Relaxed structures: amorphous Zr90Si10 oxide

A learned potential made each cell by melting and quenching, and DFT then relaxed it at 0 K.

A cell of the glass, with its volume free (O68Si4Zr30), relaxed in r2SCAN+rVV10:
102
Lattice="10.8695 0 0 0 10.8695 0 0 0 10.8695" pbc="T T T"
O 3.474 3 0.029
O 10.118 9.839 0.06
O 10.21 7.083 0.169
O 5.793 4.242 0.348
Zr 5.706 0.204 0.461
O 1.014 1.759 0.58
O 4.457 6.579 0.598
Zr 5.982 7.908 0.797
O 9.453 1.669 0.87
Zr 1.686 3.664 0.956
Zr 2.613 7.561 0.959
O 2.013 9.667 1.134
Zr 0.091 0.067 1.39
O 8.321 5.15 1.399
O 8.181 8.147 1.432
O 6.627 1.739 1.464
O 4.113 0.835 1.569
Zr 10.129 5.799 1.711
Zr 4.733 2.888 1.774
O 1.149 7.022 2.163
O 6.409 9.837 2.229
O 3.116 3.893 2.31
O 4.078 8.331 2.41
O 8.995 10.54 2.381
O 0.379 4.244 2.54
Si 7.962 9.339 2.468
Zr 8.434 1.688 2.55
Zr 2.938 10.34 2.837
O 6.19 6.965 2.881
O 0.674 9.931 3.205
O 10.435 1.441 3.47
O 9.722 6.691 3.55
Si 4.742 7.371 3.578
O 8.656 3.357 3.718
O 2.25 1.142 3.834
O 5.023 2.754 3.813
O 3.898 5.995 3.791
O 7.926 8.86 4.036
Zr 0.776 7.819 4.053
Zr 10.685 3.36 4.249
O 4.446 10.73 4.222
O 7.281 1.131 4.323
Zr 7.857 6.737 4.255
O 2.594 8.748 4.352
Zr 6.383 10.258 4.8
Zr 6.727 3.159 4.903
Si 2.851 5.324 4.873
O 1.508 6.21 4.866
O 5.183 8.235 4.9
Zr 0.523 0.12 5
O 2.281 3.785 5.039
O 7.098 5.135 5.118
Zr 3.698 1.668 5.337
O 0.085 8.888 5.603
O 10.351 4.579 5.82
O 0.231 2.054 5.937
Zr 3.681 9.362 6.038
O 2.334 10.841 6.058
O 9.589 10.82 6.082
O 8.617 6.964 6.186
O 5.404 2.67 6.337
O 3.645 5.666 6.271
O 5.141 0.064 6.42
O 7.231 9.409 6.426
O 7.972 3.11 6.592
Zr 9.309 8.795 6.856
O 2.784 2.284 7.109
Zr 1.128 3.565 7.145
Zr 8.694 5.017 7.118
Zr 9.292 1.544 7.247
O 2.579 8.007 7.241
Si 2.954 6.436 7.509
O 7.384 1.062 7.837
O 1.564 5.578 7.848
O 10.108 3.438 7.999
O 4.749 9.072 7.962
Zr 6.349 2.842 8.203
Zr 6.465 10.185 8.186
O 6.895 4.797 8.29
O 10.271 7.889 8.484
O 8.413 9.549 8.522
O 4.505 3.527 8.712
O 3.951 6.427 8.766
O 10.208 0.969 8.854
O 9.231 5.637 8.963
O 2.572 0.027 9.056
Zr 3.153 1.919 9.103
O 1.439 3.051 9.163
Zr 3.182 9.087 9.216
O 5.312 1.009 9.474
Zr 0.324 6.28 9.493
O 8.131 3.026 9.745
Zr 10.203 2.543 10.031
O 1.796 7.805 9.963
Zr 4.155 4.978 10.165
Zr 8.902 8.514 10.189
O 7.096 6.963 10.3
Zr 7.667 4.936 10.358
O 6.88 9.64 10.432
O 2.211 5.463 10.84
O 4.429 9.144 10.836
O 10.719 4.504 10.86

A cell of the glass, with its volume free (O68Si4Zr30), relaxed in r2SCAN+rVV10:
102
Lattice="11.0305 0 0 0 11.0305 0 0 0 11.0305" pbc="T T T"
Zr 2.477 0.358 0.034
O 0.962 7.273 0.07
Zr 6.656 2.8 0.221
Si 1.77 3.474 0.243
O 0.112 3.633 0.179
Zr 6.403 8.53 0.181
O 5.716 6.618 0.321
O 3.169 9.29 0.287
O 9.878 10.267 0.392
O 6.152 10.459 0.48
O 8.59 3.554 0.64
Zr 7.603 5.705 0.71
O 2.234 4.891 0.967
O 2.227 2.173 1.143
Zr 4.306 5.216 1.336
O 8.024 7.691 1.309
O 6.306 4.389 1.571
O 10.14 1.521 1.812
O 1.49 10.508 1.778
O 10.505 8.211 1.933
O 6.171 1.812 1.963
Zr 1.237 6.709 1.964
O 3.272 7.1 1.958
O 5.468 8.862 2.269
Zr 10.519 10.601 2.296
O 4.013 0.121 2.384
Zr 9.719 3.657 2.447
Zr 3.111 9.236 2.36
Zr 6.253 10.952 2.501
O 8.422 5.361 2.557
O 4.013 3.669 2.672
O 10.847 5.544 2.715
O 8.361 10.349 2.832
Zr 9.169 7.14 3.076
O 5.169 5.81 3.2
Zr 3.313 1.861 3.346
O 1.495 8.269 3.442
O 7.946 3.099 3.566
Zr 6.013 3.864 3.589
Zr 5.417 7.575 3.928
O 1.556 1.918 4.125
O 7.413 7.601 4.148
O 10.278 3.229 4.31
O 10.78 10.676 4.339
O 3.845 8.951 4.391
O 4.998 2.415 4.614
O 9.731 8.325 4.614
O 6.46 10.767 4.578
Zr 8.422 10.027 4.874
O 3.673 0.45 5.068
O 6.874 5.02 5.067
Zr 10.979 1.552 5.347
Zr 0.58 8.729 5.301
Zr 8.531 3.757 5.474
O 9.447 5.704 5.624
Si 3.526 9.989 5.63
O 5.457 7.247 5.936
O 8.987 0.516 5.976
Zr 5.524 1.027 6.067
Zr 7.532 6.709 6.224
O 7.086 2.364 6.317
O 0.624 6.995 6.287
O 2.094 9.673 6.29
O 7.625 8.868 6.464
O 9.751 2.737 6.713
O 4.709 9.846 6.736
Si 10.369 6.265 6.921
O 10.537 9.604 6.904
O 0.982 1.23 6.979
O 7.831 4.777 7.418
O 9.231 7.269 7.558
O 4.517 1.41 7.722
Zr 8.36 1.656 7.772
Zr 4.973 8.08 7.772
O 7.106 11.004 7.904
Zr 8.81 9.349 8.037
O 10.754 5.219 8.103
O 5.144 4.526 8.172
O 6.531 6.742 8.211
Zr 0.645 10.833 8.24
Si 6.618 5.094 8.455
O 3.301 7.43 8.541
O 9.614 0.164 8.751
Zr 4.216 2.952 9.043
O 6.33 2.312 9.236
O 2.383 10.273 9.157
O 9.349 2.674 9.278
O 0.087 8.875 9.344
O 5.563 9.153 9.394
Zr 5.95 0.247 9.59
Zr 9.922 4.49 9.743
O 2.323 3.318 9.755
Zr 2.118 8.369 9.801
O 7.301 4.74 9.903
O 8.183 8.684 9.899
O 0.7 0.856 10.153
O 4.23 1.099 10.347
O 7.737 1.022 10.671
Zr 9.742 1.254 10.774
O 9.45 6.161 10.78
O 4.758 3.767 10.863
Zr 9.962 8.235 10.936
